Relaxed surfaces of Ge2VO6 (Cmmm)

Miller indices refer to the conventional cell with roughly a = 6.2 Å, b = 6.2 Å, c = 8.7 Å. A slab's termination, or an adsorbate's site, needn't be the most stable one. Unless it was free, the lattice is the bulk crystal's, which may come from another functional.

A (100) slab with OH added as an adsorbate (12 Ge, 1 H, 37 O and 6 V atoms, net moment 1 μB), relaxed in r2SCAN+U with the first 18 atoms held:
56
Lattice="6.2424 0 0 0 8.7206 0 0 0 23.2691" pbc="T T F"
O 6.236 0.003 6.006
O 6.229 2.893 6.014
O 0 5.833 6.018
Ge 6.234 4.361 7.048
O 1.955 1.433 7.094
O 4.279 1.431 7.12
Ge 6.236 1.442 7.073
O 1.934 4.36 7.096
O 4.295 4.366 7.1
O 1.95 7.295 7.119
O 4.273 7.293 7.095
Ge 6.233 7.286 7.074
Ge 3.113 0.003 7.341
V 3.117 2.906 7.4
V 3.111 5.821 7.4
O 6.236 0.002 8.478
O 6.241 2.916 8.491
O 6.23 5.811 8.495
O 3.117 2.917 9.167
O 3.119 5.832 9.15
O 3.118 8.691 9.171
Ge 3.12 1.411 10.337
V 6.241 2.926 10.333
V 6.241 5.822 10.31
Ge 6.241 0.01 10.362
O 1.26 1.446 10.371
O 4.979 1.445 10.375
O 1.287 4.37 10.391
O 4.951 4.368 10.401
O 1.238 7.291 10.392
O 5 7.29 10.401
Ge 3.118 4.449 10.5
Ge 3.119 7.257 10.482
O 3.117 0.024 11.6
O 3.118 2.889 11.597
O 3.116 5.852 11.629
O 0.01 0.033 12.273
O 0.006 2.903 12.288
O 0.016 5.823 12.408
V 3.131 2.91 13.353
Ge 3.127 8.708 13.399
Ge 0.003 4.31 13.581
O 4.324 4.38 13.632
Ge 0.002 7.349 13.566
O 4.305 7.311 13.646
O 1.967 1.439 13.669
O 4.287 1.436 13.655
Ge 0.008 1.462 13.7
O 1.926 4.365 13.653
O 1.95 7.317 13.666
V 3.11 5.791 14.013
O 0 8.717 14.744
O 6.234 2.932 14.752
O 0.06 5.839 14.814
O 3.2 5.794 15.578
H 5.771 5.856 15.619

A (100) slab with OH added as an adsorbate (12 Ge, 1 H, 37 O and 6 V atoms, net moment 1 μB), relaxed in r2SCAN+U with the first 18 atoms held:
56
Lattice="6.2424 0 0 0 8.7206 0 0 0 23.2691" pbc="T T F"
O 6.236 0.003 6.006
O 6.229 2.893 6.014
O 0 5.833 6.018
Ge 6.234 4.361 7.048
O 1.955 1.433 7.094
O 4.279 1.431 7.12
Ge 6.236 1.442 7.073
O 1.934 4.36 7.096
O 4.295 4.366 7.1
O 1.95 7.295 7.119
O 4.273 7.293 7.095
Ge 6.233 7.286 7.074
Ge 3.113 0.003 7.341
V 3.117 2.906 7.4
V 3.111 5.821 7.4
O 6.236 0.002 8.478
O 6.241 2.916 8.491
O 6.23 5.811 8.495
O 3.124 2.919 9.163
O 3.13 5.841 9.169
O 3.128 8.688 9.163
O 1.262 1.445 10.338
Ge 3.115 1.409 10.314
V 0.001 2.928 10.349
V 0.003 5.821 10.34
Ge 0.003 0.012 10.369
O 4.972 1.449 10.383
O 1.302 4.373 10.369
O 4.94 4.362 10.408
O 1.254 7.29 10.386
O 4.992 7.295 10.415
Ge 3.12 4.446 10.467
Ge 3.123 7.269 10.478
O 3.089 0.044 11.589
O 3.076 2.89 11.574
O 3.117 5.841 11.674
O 0.045 0.032 12.273
O 0.064 2.895 12.267
O 0.048 5.795 12.311
V 3.137 2.972 13.312
Ge 3.115 0.044 13.384
O 4.348 4.195 13.478
O 4.306 7.383 13.529
O 4.275 1.502 13.601
Ge 0.035 4.359 13.632
Ge 6.239 7.314 13.629
Ge 0.018 1.474 13.662
O 1.981 1.479 13.683
O 1.949 4.261 13.664
O 1.954 7.354 13.698
V 3.143 5.884 13.791
O 6.204 0.03 14.729
O 6.225 2.929 14.735
O 6.17 5.827 14.731
O 3.599 5.719 15.436
H 4.596 5.751 15.545

A (100) slab with OH added as an adsorbate (12 Ge, 1 H, 37 O and 6 V atoms, net moment 1 μB), relaxed in r2SCAN+U with the first 18 atoms held:
56
Lattice="6.2424 0 0 0 8.7206 0 0 0 23.2691" pbc="T T F"
O 6.236 0.003 6.006
O 6.229 2.893 6.014
O 0 5.833 6.018
Ge 6.234 4.361 7.048
O 1.955 1.433 7.094
O 4.279 1.431 7.12
Ge 6.236 1.442 7.073
O 1.934 4.36 7.096
O 4.295 4.366 7.1
O 1.95 7.295 7.119
O 4.273 7.293 7.095
Ge 6.233 7.286 7.074
Ge 3.113 0.003 7.341
V 3.117 2.906 7.4
V 3.111 5.821 7.4
O 6.236 0.002 8.478
O 6.241 2.916 8.491
O 6.23 5.811 8.495
O 3.115 2.92 9.164
O 3.118 5.838 9.154
O 3.117 8.686 9.171
Ge 3.115 1.407 10.331
V 6.237 2.926 10.333
V 6.236 5.823 10.31
Ge 6.237 0.014 10.366
O 1.258 1.447 10.359
O 4.973 1.448 10.365
O 1.283 4.374 10.388
O 4.947 4.369 10.397
O 1.235 7.29 10.404
O 4.995 7.291 10.409
Ge 3.114 4.454 10.485
Ge 3.114 7.261 10.5
O 3.11 0.038 11.603
O 3.106 2.896 11.581
O 3.114 5.841 11.641
O 0.002 0.053 12.271
O 0.003 2.893 12.272
O 0.005 5.808 12.413
V 3.116 2.973 13.334
Ge 3.109 0.006 13.411
O 4.26 1.493 13.626
O 1.901 4.223 13.625
O 4.329 4.222 13.599
Ge 6.24 4.301 13.573
O 4.311 7.368 13.649
Ge 6.233 7.375 13.582
O 1.968 1.488 13.661
Ge 6.238 1.479 13.692
O 1.915 7.365 13.67
V 3.116 5.838 14.001
O 6.218 0.039 14.749
O 6.225 2.935 14.755
O 0.025 5.816 14.788
O 3.212 5.727 15.569
H 5.782 5.8 15.623

A (100) slab with OH added as an adsorbate (12 Ge, 1 H, 37 O and 6 V atoms, net moment 1 μB), relaxed in r2SCAN+U with the first 18 atoms held:
56
Lattice="6.2424 0 0 0 8.7206 0 0 0 23.2691" pbc="T T F"
O 6.236 0.003 6.006
O 6.229 2.893 6.014
O 0 5.833 6.018
Ge 6.234 4.361 7.048
O 1.955 1.433 7.094
O 4.279 1.431 7.12
Ge 6.236 1.442 7.073
O 1.934 4.36 7.096
O 4.295 4.366 7.1
O 1.95 7.295 7.119
O 4.273 7.293 7.095
Ge 6.233 7.286 7.074
Ge 3.113 0.003 7.341
V 3.117 2.906 7.4
V 3.111 5.821 7.4
O 6.236 0.002 8.478
O 6.241 2.916 8.491
O 6.23 5.811 8.495
O 3.119 2.919 9.171
O 3.126 5.817 9.158
O 3.123 8.677 9.166
Ge 3.11 1.393 10.335
O 1.287 4.421 10.325
O 1.249 1.412 10.353
O 4.978 1.416 10.378
V 6.236 2.87 10.378
O 4.956 4.414 10.352
V 0.017 5.739 10.376
O 1.229 7.239 10.351
O 5.007 7.244 10.376
Ge 6.237 8.691 10.367
Ge 3.127 4.418 10.481
Ge 3.127 7.234 10.464
O 3.096 2.874 11.547
O 3.11 5.814 11.633
O 3.097 8.711 11.57
O 0.039 2.99 12.178
O 0.034 5.822 12.211
O 0.028 8.711 12.289
V 3.129 2.868 13.332
Ge 3.119 8.665 13.38
O 4.344 4.255 13.513
O 4.313 7.283 13.532
O 4.295 1.379 13.612
O 1.924 4.279 13.628
Ge 0.002 7.228 13.641
O 1.953 1.372 13.656
Ge 0.014 4.263 13.651
O 1.946 7.268 13.66
Ge 0.007 1.309 13.756
V 3.149 5.775 13.885
O 6.232 2.808 14.708
O 6.191 5.744 14.689
O 6.215 8.605 14.8
O 3.49 5.724 15.575
H 4.459 5.741 15.751

A (100) slab with O added as an adsorbate (12 Ge, 37 O and 6 V atoms, net moment 2 μB), relaxed in r2SCAN+U with the first 18 atoms held:
55
Lattice="6.2424 0 0 0 8.7206 0 0 0 23.2691" pbc="T T F"
O 6.236 0.003 6.006
O 6.229 2.893 6.014
O 0 5.833 6.018
Ge 6.234 4.361 7.048
O 1.955 1.433 7.094
O 4.279 1.431 7.12
Ge 6.236 1.442 7.073
O 1.934 4.36 7.096
O 4.295 4.366 7.1
O 1.95 7.295 7.119
O 4.273 7.293 7.095
Ge 6.233 7.286 7.074
Ge 3.113 0.003 7.341
V 3.117 2.906 7.4
V 3.111 5.821 7.4
O 6.236 0.002 8.478
O 6.241 2.916 8.491
O 6.23 5.811 8.495
O 3.114 5.83 9.147
O 3.107 2.928 9.174
O 3.111 8.689 9.172
Ge 3.108 1.414 10.339
O 1.276 4.419 10.344
O 4.954 4.412 10.339
O 1.245 1.436 10.377
O 4.974 1.439 10.369
V 6.227 2.907 10.36
V 0.011 5.779 10.396
O 1.219 7.256 10.367
O 5.005 7.26 10.364
Ge 6.228 8.715 10.367
Ge 3.122 4.446 10.481
Ge 3.122 7.25 10.466
O 3.113 0.012 11.577
O 3.114 2.908 11.562
O 3.112 5.845 11.607
O 6.228 2.953 12.238
O 6.224 5.782 12.197
O 6.231 0.002 12.284
V 3.118 2.924 13.341
Ge 3.118 8.711 13.385
O 1.952 1.441 13.621
O 4.279 1.44 13.615
O 1.918 4.355 13.599
O 4.296 4.373 13.623
O 1.935 7.333 13.638
Ge 6.239 1.45 13.695
Ge 6.225 4.352 13.672
O 4.285 7.318 13.651
Ge 6.225 7.342 13.706
V 3.08 5.804 14.043
O 6.231 2.909 14.729
O 0.013 5.841 14.68
O 6.23 0.038 14.784
O 3.085 5.784 15.596

A (100) slab with O added as an adsorbate (12 Ge, 37 O and 6 V atoms), relaxed in r2SCAN+U with the first 18 atoms held:
55
Lattice="6.2424 0 0 0 8.7206 0 0 0 23.2691" pbc="T T F"
O 6.236 0.003 6.006
O 6.229 2.893 6.014
O 0 5.833 6.018
Ge 6.234 4.361 7.048
O 1.955 1.433 7.094
O 4.279 1.431 7.12
Ge 6.236 1.442 7.073
O 1.934 4.36 7.096
O 4.295 4.366 7.1
O 1.95 7.295 7.119
O 4.273 7.293 7.095
Ge 6.233 7.286 7.074
Ge 3.113 0.003 7.341
V 3.117 2.906 7.4
V 3.111 5.821 7.4
O 6.236 0.002 8.478
O 6.241 2.916 8.491
O 6.23 5.811 8.495
O 3.08 0.037 9.165
O 3.081 2.894 9.172
O 3.086 5.805 9.159
V 6.21 2.909 10.3
V 6.219 5.809 10.345
Ge 3.113 7.314 10.337
O 4.968 7.285 10.299
O 1.218 1.439 10.434
O 4.972 1.451 10.365
O 4.926 4.341 10.368
O 1.268 4.354 10.437
O 1.245 7.285 10.405
Ge 6.211 8.713 10.359
Ge 3.095 1.456 10.48
Ge 3.098 4.301 10.5
O 3.174 5.855 11.567
O 3.182 8.692 11.585
O 3.121 2.882 11.674
O 6.09 5.842 12.263
O 6.1 8.681 12.255
O 6.099 2.898 12.437
O 1.868 1.329 13.348
O 1.834 4.467 13.341
V 3.091 5.815 13.341
Ge 3.115 8.714 13.397
Ge 6.215 1.353 13.532
Ge 6.181 4.454 13.565
O 1.929 7.281 13.594
V 2.915 2.9 13.747
O 4.26 7.294 13.721
Ge 6.199 7.276 13.706
O 4.223 1.433 13.818
O 4.248 4.346 13.818
O 0.025 0.023 14.736
O 0.017 5.813 14.745
O 0.411 2.907 14.882
O 1.789 2.923 15.191

A (100) slab with O2H added as an adsorbate (12 Ge, 1 H, 38 O and 6 V atoms, net moment 1 μB), relaxed in r2SCAN+U with the first 18 atoms held:
57
Lattice="6.2424 0 0 0 8.7206 0 0 0 23.2691" pbc="T T F"
O 6.236 0.003 6.006
O 6.229 2.893 6.014
O 0 5.833 6.018
Ge 6.234 4.361 7.048
O 1.955 1.433 7.094
O 4.279 1.431 7.12
Ge 6.236 1.442 7.073
O 1.934 4.36 7.096
O 4.295 4.366 7.1
O 1.95 7.295 7.119
O 4.273 7.293 7.095
Ge 6.233 7.286 7.074
Ge 3.113 0.003 7.341
V 3.117 2.906 7.4
V 3.111 5.821 7.4
O 6.236 0.002 8.478
O 6.241 2.916 8.491
O 6.23 5.811 8.495
O 3.113 0.009 9.175
O 3.112 2.909 9.17
O 3.113 5.809 9.161
V 6.236 2.913 10.299
V 6.235 5.82 10.325
Ge 6.234 8.716 10.35
O 1.242 1.438 10.392
Ge 3.114 1.442 10.41
O 4.986 1.441 10.391
O 4.948 4.347 10.406
O 1.281 4.351 10.409
O 1.247 7.299 10.357
Ge 3.113 7.279 10.411
O 4.98 7.298 10.354
Ge 3.115 4.373 10.539
O 3.111 2.863 11.644
O 3.121 5.87 11.615
O 3.116 8.719 11.612
O 6.24 5.881 12.243
O 6.23 8.694 12.271
O 0.004 2.862 12.364
O 4.37 4.418 13.325
O 1.876 4.431 13.36
Ge 3.099 8.687 13.404
Ge 0.009 4.426 13.47
Ge 6.227 1.365 13.554
V 3.104 2.898 13.578
V 3.157 5.708 13.631
O 1.93 1.398 13.671
O 4.276 1.393 13.691
Ge 0.012 7.251 13.672
O 1.956 7.265 13.689
O 4.262 7.265 13.691
O 0.037 2.926 14.733
O 6.223 5.755 14.696
O 6.229 8.715 14.735
O 3.163 3.654 15.318
O 3.169 5.003 15.343
H 5.864 2.968 15.603

A (100) slab with O2H added as an adsorbate (12 Ge, 1 H, 38 O and 6 V atoms, net moment 1 μB), relaxed in r2SCAN+U with the first 18 atoms held:
57
Lattice="6.2424 0 0 0 8.7206 0 0 0 23.2691" pbc="T T F"
O 6.236 0.003 6.006
O 6.229 2.893 6.014
O 0 5.833 6.018
Ge 6.234 4.361 7.048
O 1.955 1.433 7.094
O 4.279 1.431 7.12
Ge 6.236 1.442 7.073
O 1.934 4.36 7.096
O 4.295 4.366 7.1
O 1.95 7.295 7.119
O 4.273 7.293 7.095
Ge 6.233 7.286 7.074
Ge 3.113 0.003 7.341
V 3.117 2.906 7.4
V 3.111 5.821 7.4
O 6.236 0.002 8.478
O 6.241 2.916 8.491
O 6.23 5.811 8.495
O 3.108 2.917 9.161
O 3.111 5.833 9.169
O 3.109 8.696 9.164
Ge 3.112 1.413 10.344
V 6.234 5.816 10.328
Ge 6.232 0.01 10.363
O 1.252 1.44 10.366
O 4.97 1.441 10.352
V 6.232 2.918 10.35
O 1.288 4.374 10.402
O 4.937 4.368 10.388
O 1.241 7.285 10.403
O 4.985 7.288 10.39
Ge 3.114 4.416 10.469
Ge 3.115 7.277 10.454
O 3.112 0.023 11.591
O 3.11 2.881 11.575
O 3.128 5.844 11.648
O 6.22 0.036 12.266
O 6.208 2.888 12.267
O 6.211 5.819 12.366
V 3.093 2.895 13.346
Ge 3.103 0.004 13.399
O 1.869 4.308 13.594
Ge 6.202 4.289 13.576
V 3.05 5.811 13.645
O 1.898 7.336 13.613
O 4.283 7.338 13.634
Ge 6.202 7.35 13.557
O 1.935 1.423 13.671
O 4.263 1.431 13.666
Ge 6.219 1.443 13.72
O 4.292 4.318 13.658
O 6.22 2.912 14.751
O 0.037 5.831 14.772
O 6.216 8.702 14.752
H 5.674 5.862 15.534
O 3.156 5.812 15.593
O 4.06 5.922 16.458

A (100) slab with O2H added as an adsorbate (12 Ge, 1 H, 38 O and 6 V atoms, net moment 1 μB), relaxed in r2SCAN+U with the first 18 atoms held:
57
Lattice="6.2424 0 0 0 8.7206 0 0 0 23.2691" pbc="T T F"
O 6.236 0.003 6.006
O 6.229 2.893 6.014
O 0 5.833 6.018
Ge 6.234 4.361 7.048
O 1.955 1.433 7.094
O 4.279 1.431 7.12
Ge 6.236 1.442 7.073
O 1.934 4.36 7.096
O 4.295 4.366 7.1
O 1.95 7.295 7.119
O 4.273 7.293 7.095
Ge 6.233 7.286 7.074
Ge 3.113 0.003 7.341
V 3.117 2.906 7.4
V 3.111 5.821 7.4
O 6.236 0.002 8.478
O 6.241 2.916 8.491
O 6.23 5.811 8.495
O 3.112 2.903 9.165
O 3.115 5.836 9.17
O 3.114 8.712 9.16
Ge 6.235 0.006 10.381
O 1.258 1.439 10.377
Ge 3.115 1.412 10.36
O 4.972 1.44 10.376
V 6.236 2.92 10.373
O 1.301 4.367 10.386
Ge 3.113 4.385 10.411
O 4.926 4.362 10.386
V 6.234 5.813 10.373
O 1.253 7.291 10.39
Ge 3.112 7.301 10.409
O 4.972 7.291 10.39
O 3.115 0.015 11.596
O 3.113 2.885 11.581
O 3.112 5.836 11.621
O 6.234 0.013 12.293
O 6.237 2.908 12.28
O 6.229 5.81 12.287
V 3.117 2.9 13.344
Ge 3.116 0.01 13.404
V 3.109 5.816 13.459
O 1.927 4.334 13.628
O 4.297 4.343 13.639
O 1.943 7.322 13.625
O 4.283 7.317 13.647
O 1.956 1.431 13.682
O 4.279 1.428 13.661
Ge 6.237 1.442 13.695
Ge 6.234 4.358 13.683
Ge 6.236 7.289 13.678
O 6.236 0.001 14.771
O 6.231 2.902 14.758
O 0.001 5.827 14.752
O 3.084 5.914 15.612
O 3.109 4.739 16.213
H 3.098 4.962 17.164

A (100) slab with O2H added as an adsorbate (12 Ge, 1 H, 38 O and 6 V atoms, net moment 1 μB), relaxed in r2SCAN+U with the first 18 atoms held:
57
Lattice="6.2424 0 0 0 8.7206 0 0 0 23.2691" pbc="T T F"
O 6.236 0.003 6.006
O 6.229 2.893 6.014
O 0 5.833 6.018
Ge 6.234 4.361 7.048
O 1.955 1.433 7.094
O 4.279 1.431 7.12
Ge 6.236 1.442 7.073
O 1.934 4.36 7.096
O 4.295 4.366 7.1
O 1.95 7.295 7.119
O 4.273 7.293 7.095
Ge 6.233 7.286 7.074
Ge 3.113 0.003 7.341
V 3.117 2.906 7.4
V 3.111 5.821 7.4
O 6.236 0.002 8.478
O 6.241 2.916 8.491
O 6.23 5.811 8.495
O 3.114 2.914 9.163
O 3.116 5.835 9.171
O 3.114 8.7 9.162
Ge 3.114 1.411 10.34
V 6.234 5.815 10.343
Ge 6.237 0.009 10.367
O 1.256 1.443 10.364
O 4.972 1.44 10.368
V 6.234 2.921 10.36
O 1.294 4.368 10.387
O 4.931 4.366 10.392
O 1.246 7.288 10.389
Ge 3.114 7.281 10.445
O 4.98 7.291 10.394
Ge 3.113 4.412 10.455
O 3.106 0.024 11.591
O 3.11 2.879 11.577
O 3.107 5.839 11.65
O 0.007 0.028 12.27
O 6.229 2.902 12.277
O 6.237 5.817 12.311
V 3.107 2.894 13.337
Ge 3.117 0.009 13.396
O 1.907 4.32 13.611
O 4.294 4.333 13.615
Ge 6.223 4.333 13.632
V 3.092 5.817 13.622
O 1.933 7.325 13.635
O 4.305 7.327 13.561
Ge 6.226 7.319 13.581
O 1.947 1.429 13.677
O 4.273 1.43 13.663
Ge 6.234 1.45 13.702
O 0.035 5.839 14.745
O 6.214 8.704 14.744
O 6.222 2.911 14.752
O 3.241 5.965 15.554
O 4.363 5.39 16.055
H 4.924 6.14 16.344

A (100) slab with O2H added as an adsorbate (12 Ge, 1 H, 38 O and 6 V atoms, net moment 1 μB), relaxed in r2SCAN+U with the first 18 atoms held:
57
Lattice="6.2424 0 0 0 8.7206 0 0 0 23.2691" pbc="T T F"
O 6.236 0.003 6.006
O 6.229 2.893 6.014
O 0 5.833 6.018
Ge 6.234 4.361 7.048
O 1.955 1.433 7.094
O 4.279 1.431 7.12
Ge 6.236 1.442 7.073
O 1.934 4.36 7.096
O 4.295 4.366 7.1
O 1.95 7.295 7.119
O 4.273 7.293 7.095
Ge 6.233 7.286 7.074
Ge 3.113 0.003 7.341
V 3.117 2.906 7.4
V 3.111 5.821 7.4
O 6.236 0.002 8.478
O 6.241 2.916 8.491
O 6.23 5.811 8.495
O 3.126 2.933 9.168
O 3.126 5.818 9.166
O 3.13 8.703 9.171
O 1.251 1.424 10.338
O 1.284 4.414 10.333
O 1.23 7.264 10.325
Ge 3.117 1.433 10.368
O 4.987 1.427 10.369
V 0.002 2.89 10.353
O 4.96 4.421 10.37
V 0.007 5.77 10.375
Ge 3.114 7.273 10.43
O 5.002 7.253 10.371
Ge 6.24 8.712 10.364
Ge 3.123 4.412 10.516
O 3.103 0.012 11.585
O 3.104 2.883 11.563
O 3.085 5.874 11.628
O 0.047 2.887 12.219
O 0.073 5.831 12.16
O 0.03 0.005 12.278
O 4.391 4.397 13.223
Ge 3.117 0.027 13.396
V 3.143 2.966 13.434
O 1.9 4.351 13.47
O 4.293 1.446 13.615
O 1.949 1.482 13.643
Ge 0.018 4.405 13.555
O 4.319 7.355 13.628
Ge 0.002 1.491 13.668
V 3.181 5.806 13.711
O 1.973 7.344 13.704
Ge 0.023 7.379 13.701
O 6.233 5.85 14.632
O 6.124 2.995 14.703
O 0.005 0.083 14.779
O 3.54 3.681 15.44
O 3.419 5.099 15.4
H 4.536 3.519 15.489

A (100) slab with O2H added as an adsorbate (12 Ge, 1 H, 38 O and 6 V atoms, net moment 1 μB), relaxed in r2SCAN+U with the first 18 atoms held:
57
Lattice="6.2424 0 0 0 8.7206 0 0 0 23.2691" pbc="T T F"
O 6.236 0.003 6.006
O 6.229 2.893 6.014
O 0 5.833 6.018
Ge 6.234 4.361 7.048
O 1.955 1.433 7.094
O 4.279 1.431 7.12
Ge 6.236 1.442 7.073
O 1.934 4.36 7.096
O 4.295 4.366 7.1
O 1.95 7.295 7.119
O 4.273 7.293 7.095
Ge 6.233 7.286 7.074
Ge 3.113 0.003 7.341
V 3.117 2.906 7.4
V 3.111 5.821 7.4
O 6.236 0.002 8.478
O 6.241 2.916 8.491
O 6.23 5.811 8.495
O 3.125 0.014 9.17
O 3.125 2.929 9.157
O 3.125 5.823 9.178
O 1.239 1.493 10.334
O 1.294 4.303 10.324
Ge 6.242 0.059 10.366
Ge 3.116 1.458 10.364
O 5.001 1.495 10.359
V 6.242 3.022 10.36
O 4.95 4.307 10.353
V 0 5.9 10.365
O 1.246 7.346 10.355
Ge 3.114 7.307 10.436
O 4.988 7.341 10.39
Ge 3.12 4.414 10.509
O 3.103 0.057 11.59
O 3.105 2.891 11.578
O 3.092 5.879 11.615
O 0.062 5.748 12.132
O 0.035 2.873 12.196
O 0.023 0.051 12.307
O 4.382 4.416 13.245
Ge 3.113 0.064 13.401
V 3.138 2.992 13.434
O 1.895 4.376 13.465
Ge 0.014 4.458 13.545
O 4.289 1.478 13.641
O 4.313 7.389 13.629
O 1.945 1.51 13.664
Ge 6.242 1.523 13.674
V 3.168 5.834 13.697
Ge 0.013 7.444 13.745
O 1.961 7.378 13.691
O 6.23 5.899 14.629
O 6.135 3.039 14.68
O 0 0.135 14.819
O 3.386 5.16 15.399
H 4.488 3.593 15.541
O 3.502 3.742 15.465

A (100) slab (12 Ge, 36 O and 6 V atoms), relaxed in r2SCAN+U with the first 18 atoms held:
54
Lattice="6.2424 0 0 0 8.7206 0 0 0 23.2691" pbc="T T F"
O 6.236 0.003 6.006
O 6.229 2.893 6.014
O 0 5.833 6.018
Ge 6.234 4.361 7.048
O 1.955 1.433 7.094
O 4.279 1.431 7.12
Ge 6.236 1.442 7.073
O 1.934 4.36 7.096
O 4.295 4.366 7.1
O 1.95 7.295 7.119
O 4.273 7.293 7.095
Ge 6.233 7.286 7.074
Ge 3.113 0.003 7.341
V 3.117 2.906 7.4
V 3.111 5.821 7.4
O 6.236 0.002 8.478
O 6.241 2.916 8.491
O 6.23 5.811 8.495
O 3.115 0.003 9.16
O 3.113 2.892 9.169
O 3.116 5.835 9.169
Ge 6.236 0.003 10.384
O 1.261 1.437 10.383
Ge 3.116 1.411 10.384
O 4.971 1.438 10.384
V 6.237 2.917 10.386
O 1.308 4.366 10.383
Ge 3.115 4.363 10.384
O 4.922 4.36 10.384
V 6.236 5.809 10.383
O 1.259 7.289 10.386
Ge 3.114 7.316 10.385
O 4.968 7.29 10.386
O 3.116 0.003 11.608
O 3.114 2.892 11.599
O 3.117 5.834 11.6
O 6.238 0.003 12.292
O 0.002 2.917 12.273
O 6.232 5.809 12.276
Ge 3.118 0.003 13.427
V 3.12 2.906 13.369
V 3.116 5.821 13.369
O 4.282 1.432 13.649
O 1.959 1.433 13.674
Ge 6.241 1.44 13.696
O 1.938 4.361 13.672
O 4.298 4.366 13.672
Ge 6.24 4.365 13.721
O 1.954 7.295 13.651
O 4.278 7.294 13.673
Ge 6.238 7.286 13.696
O 6.24 0.003 14.765
O 6.233 2.894 14.751
O 0.003 5.835 14.754
